Relaxed surfaces of Ni2AgNaV2O8 (P21/m)

Miller indices refer to the conventional cell with roughly a = 11.1 Å, b = 6.3 Å, c = 5.0 Å, beta = 90.2°. A slab's termination, or an adsorbate's site, needn't be the most stable one. Unless it was free, the lattice is the bulk crystal's, which may come from another functional.

A (10-1) slab with CO added as an adsorbate (4 Ag, 1 C, 4 Na, 8 Ni, 33 O and 8 V atoms), relaxed in r2SCAN+rVV10 with the first 28 atoms held:
58
Lattice="6.3442 0 0 0 12.2585 0 0 0 26.7756" pbc="T T F"
O 1.586 8.801 6.373
O 4.758 1.493 6.874
Ag 4.758 11.588 7.252
V 1.586 9.546 7.779
O 0.18 10.565 8.129
O 2.992 10.565 8.129
V 4.758 2.053 8.422
O 4.758 3.79 8.676
Na 1.586 0.248 8.78
O 3.313 1.614 9.317
O 6.203 1.614 9.317
O 1.586 8.569 9.276
Ni 0.154 9.803 9.951
Ni 3.018 9.803 9.951
Ni 3.301 3.478 10.051
Ni 6.215 3.478 10.051
O 0.185 5.451 10.382
O 2.987 5.451 10.382
O 4.758 10.728 10.612
O 1.586 10.945 10.751
Na 4.758 6.668 10.971
Ag 4.758 0.782 11.231
O 1.586 3.309 11.186
V 1.586 5.07 11.227
O 4.758 3.252 11.407
O 3.389 8.615 11.605
O 6.127 8.615 11.605
V 4.758 9.563 11.922
V 1.585 11.662 12.349
O 2.962 0.343 12.657
O 0.225 0.369 12.659
O 1.55 5.676 12.89
V 4.822 3.879 13.044
Ag 1.573 8.15 12.989
O 4.846 5.635 13.071
Na 1.668 2.3 13.276
O 4.774 10.294 13.519
O 1.577 10.503 13.661
O 3.423 3.52 13.91
O 6.225 3.469 13.869
Ni 3.107 5.501 14.138
Ni 3.325 11.419 14.309
Ni 6.189 11.468 14.31
Ni 0.101 5.457 14.434
O 3.192 7.39 14.819
O 4.732 0.435 14.966
O 0.302 7.441 15.01
Na 4.852 8.779 15.475
O 1.76 5.252 15.624
V 1.8 7.002 15.802
C 5.398 5.086 16.07
O 3.377 10.674 16.138
O 6.186 10.766 16.155
V 4.741 11.744 16.477
Ag 1.527 9.694 17.007
O 5.025 4.831 17.1
O 1.95 7.577 17.342
O 4.695 0.268 17.864

A (10-1) slab with CO added as an adsorbate (4 Ag, 1 C, 4 Na, 8 Ni, 33 O and 8 V atoms), relaxed in r2SCAN+rVV10 with the first 28 atoms held:
58
Lattice="6.3442 0 0 0 12.2585 0 0 0 26.7756" pbc="T T F"
O 1.586 8.801 6.373
O 4.758 1.493 6.874
Ag 4.758 11.588 7.252
V 1.586 9.546 7.779
O 0.18 10.565 8.129
O 2.992 10.565 8.129
V 4.758 2.053 8.422
O 4.758 3.79 8.676
Na 1.586 0.248 8.78
O 3.313 1.614 9.317
O 6.203 1.614 9.317
O 1.586 8.569 9.276
Ni 0.154 9.803 9.951
Ni 3.018 9.803 9.951
Ni 3.301 3.478 10.051
Ni 6.215 3.478 10.051
O 0.185 5.451 10.382
O 2.987 5.451 10.382
O 4.758 10.728 10.612
O 1.586 10.945 10.751
Na 4.758 6.668 10.971
Ag 4.758 0.782 11.231
O 1.586 3.309 11.186
V 1.586 5.07 11.227
O 4.758 3.252 11.407
O 3.389 8.615 11.605
O 6.127 8.615 11.605
V 4.758 9.563 11.922
V 1.629 11.642 12.351
O 0.244 0.313 12.675
O 2.986 0.347 12.666
O 1.583 5.686 12.879
V 4.743 3.853 13.06
O 4.74 5.612 13.109
Ag 1.594 8.159 13.063
Na 1.558 2.273 13.222
O 4.707 10.297 13.517
O 1.656 10.463 13.637
O 3.34 3.446 13.895
O 6.144 3.459 13.899
Ni 0.122 5.428 14.226
Ni 3.028 5.421 14.241
Ni 6.24 11.327 14.279
Ni 3.278 11.559 14.487
O 0.144 7.28 14.956
O 3.021 7.269 14.999
O 4.919 0.312 15.117
Na 4.763 8.643 15.4
C 2.21 0.542 15.594
O 1.568 5.091 15.605
V 1.568 6.827 15.876
O 6.328 10.466 16.068
O 3.524 10.538 16.249
O 1.838 1.246 16.39
V 4.981 11.491 16.546
Ag 1.76 9.519 17.069
O 1.539 7.365 17.432
O 5.102 12.172 17.983

A (10-1) slab with CO added as an adsorbate (4 Ag, 1 C, 4 Na, 8 Ni, 33 O and 8 V atoms), relaxed in r2SCAN+rVV10 with the first 28 atoms held:
58
Lattice="6.3442 0 0 0 12.2585 0 0 0 26.7756" pbc="T T F"
O 1.586 8.801 6.373
O 4.758 1.493 6.874
Ag 4.758 11.588 7.252
V 1.586 9.546 7.779
O 0.18 10.565 8.129
O 2.992 10.565 8.129
V 4.758 2.053 8.422
O 4.758 3.79 8.676
Na 1.586 0.248 8.78
O 3.313 1.614 9.317
O 6.203 1.614 9.317
O 1.586 8.569 9.276
Ni 0.154 9.803 9.951
Ni 3.018 9.803 9.951
Ni 3.301 3.478 10.051
Ni 6.215 3.478 10.051
O 0.185 5.451 10.382
O 2.987 5.451 10.382
O 4.758 10.728 10.612
O 1.586 10.945 10.751
Na 4.758 6.668 10.971
Ag 4.758 0.782 11.231
O 1.586 3.309 11.186
V 1.586 5.07 11.227
O 4.758 3.252 11.407
O 3.389 8.615 11.605
O 6.127 8.615 11.605
V 4.758 9.563 11.922
V 1.585 11.658 12.36
O 0.214 0.338 12.694
O 2.957 0.338 12.694
O 1.586 5.689 12.874
Ag 1.587 8.176 12.945
V 4.757 3.89 13.058
O 4.757 5.646 13.082
Na 1.585 2.296 13.303
O 4.758 10.268 13.523
O 1.585 10.482 13.655
O 3.355 3.524 13.913
O 6.16 3.524 13.912
Ni 0.132 5.504 14.224
Ni 3.039 5.504 14.226
Ni 3.317 11.369 14.348
Ni 6.199 11.369 14.35
O 0.132 7.408 14.821
O 3.041 7.406 14.827
O 4.757 0.31 15.079
Na 4.759 8.676 15.477
O 1.584 5.327 15.646
V 1.584 7.087 15.741
O 3.342 10.522 16.14
O 6.172 10.525 16.144
V 4.755 11.513 16.52
O 1.58 7.84 17.203
Ag 1.584 10.025 17.63
O 4.75 12.173 17.98
C 1.601 11.265 19.219
O 1.613 12.065 20.013

A (10-1) slab with CO added as an adsorbate (4 Ag, 1 C, 4 Na, 8 Ni, 33 O and 8 V atoms), relaxed in r2SCAN+rVV10 with the first 28 atoms held:
58
Lattice="6.3442 0 0 0 12.2585 0 0 0 26.7756" pbc="T T F"
O 1.586 8.801 6.373
O 4.758 1.493 6.874
Ag 4.758 11.588 7.252
V 1.586 9.546 7.779
O 0.18 10.565 8.129
O 2.992 10.565 8.129
V 4.758 2.053 8.422
O 4.758 3.79 8.676
Na 1.586 0.248 8.78
O 3.313 1.614 9.317
O 6.203 1.614 9.317
O 1.586 8.569 9.276
Ni 0.154 9.803 9.951
Ni 3.018 9.803 9.951
Ni 3.301 3.478 10.051
Ni 6.215 3.478 10.051
O 0.185 5.451 10.382
O 2.987 5.451 10.382
O 4.758 10.728 10.612
O 1.586 10.945 10.751
Na 4.758 6.668 10.971
Ag 4.758 0.782 11.231
O 1.586 3.309 11.186
V 1.586 5.07 11.227
O 4.758 3.252 11.407
O 3.389 8.615 11.605
O 6.127 8.615 11.605
V 4.758 9.563 11.922
V 1.586 11.662 12.351
O 0.218 0.353 12.665
O 2.955 0.353 12.665
O 1.585 5.711 12.87
Ag 1.586 8.184 13.04
V 4.757 3.892 13.05
O 4.757 5.653 13.091
Na 1.586 2.294 13.303
O 4.758 10.283 13.521
O 1.587 10.498 13.66
O 3.356 3.512 13.895
O 6.159 3.512 13.895
Ni 0.129 5.484 14.224
Ni 3.041 5.484 14.225
Ni 3.327 11.428 14.319
Ni 6.191 11.427 14.319
O 4.76 0.407 14.989
O 0.144 7.347 14.956
O 3.024 7.347 14.956
Na 4.757 8.716 15.513
O 1.584 5.173 15.604
V 1.584 6.909 15.853
O 3.345 10.685 16.144
O 6.173 10.682 16.144
V 4.76 11.692 16.489
Ag 1.588 9.628 16.999
O 1.583 7.47 17.407
O 4.76 0.183 17.894
C 4.716 8.128 18.083
O 4.698 7.899 19.182

A (10-1) slab (4 Ag, 4 Na, 8 Ni, 32 O and 8 V atoms), relaxed in r2SCAN+rVV10 with the first 28 atoms held:
56
Lattice="6.3442 0 0 0 12.2585 0 0 0 26.7756" pbc="T T F"
O 1.586 8.801 6.373
O 4.758 1.493 6.874
Ag 4.758 11.588 7.252
V 1.586 9.546 7.779
O 0.18 10.565 8.129
O 2.992 10.565 8.129
V 4.758 2.053 8.422
O 4.758 3.79 8.676
Na 1.586 0.248 8.78
O 3.313 1.614 9.317
O 6.203 1.614 9.317
O 1.586 8.569 9.276
Ni 0.154 9.803 9.951
Ni 3.018 9.803 9.951
Ni 3.301 3.478 10.051
Ni 6.215 3.478 10.051
O 0.185 5.451 10.382
O 2.987 5.451 10.382
O 4.758 10.728 10.612
O 1.586 10.945 10.751
Na 4.758 6.668 10.971
Ag 4.758 0.782 11.231
O 1.586 3.309 11.186
V 1.586 5.07 11.227
O 4.758 3.252 11.407
O 3.389 8.615 11.605
O 6.127 8.615 11.605
V 4.758 9.563 11.922
V 1.586 11.66 12.352
O 0.218 0.351 12.667
O 2.954 0.351 12.667
O 1.585 5.71 12.871
V 4.759 3.895 13.05
Ag 1.585 8.182 13.041
O 4.759 5.656 13.091
Na 1.587 2.296 13.302
O 4.758 10.279 13.523
O 1.586 10.497 13.662
O 3.358 3.515 13.894
O 6.16 3.515 13.894
Ni 0.13 5.488 14.227
Ni 3.043 5.489 14.225
Ni 3.326 11.423 14.32
Ni 6.19 11.423 14.321
O 4.758 0.401 14.99
O 0.139 7.351 14.961
O 3.03 7.356 14.953
Na 4.756 8.723 15.493
O 1.589 5.18 15.601
V 1.587 6.917 15.852
O 3.35 10.67 16.145
O 6.164 10.667 16.144
V 4.758 11.688 16.49
Ag 1.585 9.64 17.016
O 1.591 7.478 17.4
O 4.76 0.184 17.891

A (10-1) slab (4 Ag, 4 Na, 8 Ni, 32 O and 8 V atoms), relaxed in HSE06+D4 with the first 28 atoms held:
56
Lattice="6.3442 0 0 0 12.2585 0 0 0 26.7756" pbc="T T F"
O 1.586 8.801 6.373
O 4.758 1.493 6.874
Ag 4.758 11.588 7.252
V 1.586 9.546 7.779
O 0.18 10.565 8.129
O 2.992 10.565 8.129
V 4.758 2.053 8.422
O 4.758 3.79 8.676
Na 1.586 0.248 8.78
O 3.313 1.614 9.317
O 6.203 1.614 9.317
O 1.586 8.569 9.276
Ni 0.154 9.803 9.951
Ni 3.018 9.803 9.951
Ni 3.301 3.478 10.051
Ni 6.215 3.478 10.051
O 0.185 5.451 10.382
O 2.987 5.451 10.382
O 4.758 10.728 10.612
O 1.586 10.945 10.751
Na 4.758 6.668 10.971
Ag 4.758 0.782 11.231
O 1.586 3.309 11.186
V 1.586 5.07 11.227
O 4.758 3.252 11.407
O 3.389 8.615 11.605
O 6.127 8.615 11.605
V 4.758 9.563 11.922
V 1.586 11.65 12.34
O 0.238 0.319 12.679
O 2.934 0.319 12.679
O 1.586 5.67 12.86
V 4.758 3.848 13.047
O 4.758 5.592 13.123
Ag 1.586 8.16 13.066
Na 1.586 2.284 13.295
O 4.758 10.25 13.503
O 1.586 10.511 13.65
O 3.374 3.464 13.882
O 6.142 3.464 13.882
Ni 0.132 5.45 14.251
Ni 3.04 5.45 14.251
Ni 3.324 11.382 14.36
Ni 6.193 11.382 14.36
O 0.154 7.31 15.009
O 3.018 7.31 15.009
O 4.758 0.324 15.077
Na 4.758 8.637 15.546
O 1.586 5.161 15.637
V 1.586 6.883 15.897
O 3.362 10.589 16.182
O 6.154 10.589 16.182
V 4.758 11.589 16.546
Ag 1.586 9.676 17.221
O 1.586 7.444 17.426
O 4.758 0.046 17.953

A (10-1) slab with CO added as an adsorbate (4 Ag, 1 C, 4 Na, 8 Ni, 33 O and 8 V atoms), relaxed in HSE06+D4 with the first 28 atoms held:
58
Lattice="6.3442 0 0 0 12.2585 0 0 0 26.7756" pbc="T T F"
O 1.586 8.801 6.373
O 4.758 1.493 6.874
Ag 4.758 11.588 7.252
V 1.586 9.546 7.779
O 0.18 10.565 8.129
O 2.992 10.565 8.129
V 4.758 2.053 8.422
O 4.758 3.79 8.676
Na 1.586 0.248 8.78
O 3.313 1.614 9.317
O 6.203 1.614 9.317
O 1.586 8.569 9.276
Ni 0.154 9.803 9.951
Ni 3.018 9.803 9.951
Ni 3.301 3.478 10.051
Ni 6.215 3.478 10.051
O 0.185 5.451 10.382
O 2.987 5.451 10.382
O 4.758 10.728 10.612
O 1.586 10.945 10.751
Na 4.758 6.668 10.971
Ag 4.758 0.782 11.231
O 1.586 3.309 11.186
V 1.586 5.07 11.227
O 4.758 3.252 11.407
O 3.389 8.615 11.605
O 6.127 8.615 11.605
V 4.758 9.563 11.922
V 1.586 11.647 12.346
O 0.236 0.311 12.697
O 2.935 0.31 12.697
O 1.586 5.656 12.862
Ag 1.586 8.161 13.007
V 4.759 3.849 13.051
O 4.759 5.588 13.115
Na 1.587 2.285 13.293
O 4.757 10.246 13.502
O 1.585 10.502 13.649
O 3.374 3.475 13.895
O 6.144 3.475 13.894
Ni 3.037 5.464 14.249
Ni 0.137 5.464 14.25
Ni 3.316 11.344 14.38
Ni 6.198 11.344 14.379
O 0.149 7.352 14.914
O 3.025 7.353 14.912
O 4.757 0.262 15.137
Na 4.758 8.617 15.523
O 1.587 5.269 15.671
V 1.587 7.01 15.819
O 3.356 10.495 16.182
O 6.159 10.496 16.179
V 4.758 11.47 16.565
O 1.59 7.711 17.288
Ag 1.588 9.94 17.668
O 4.76 12.12 18.014
C 1.544 11.182 19.313
O 1.514 11.939 20.137
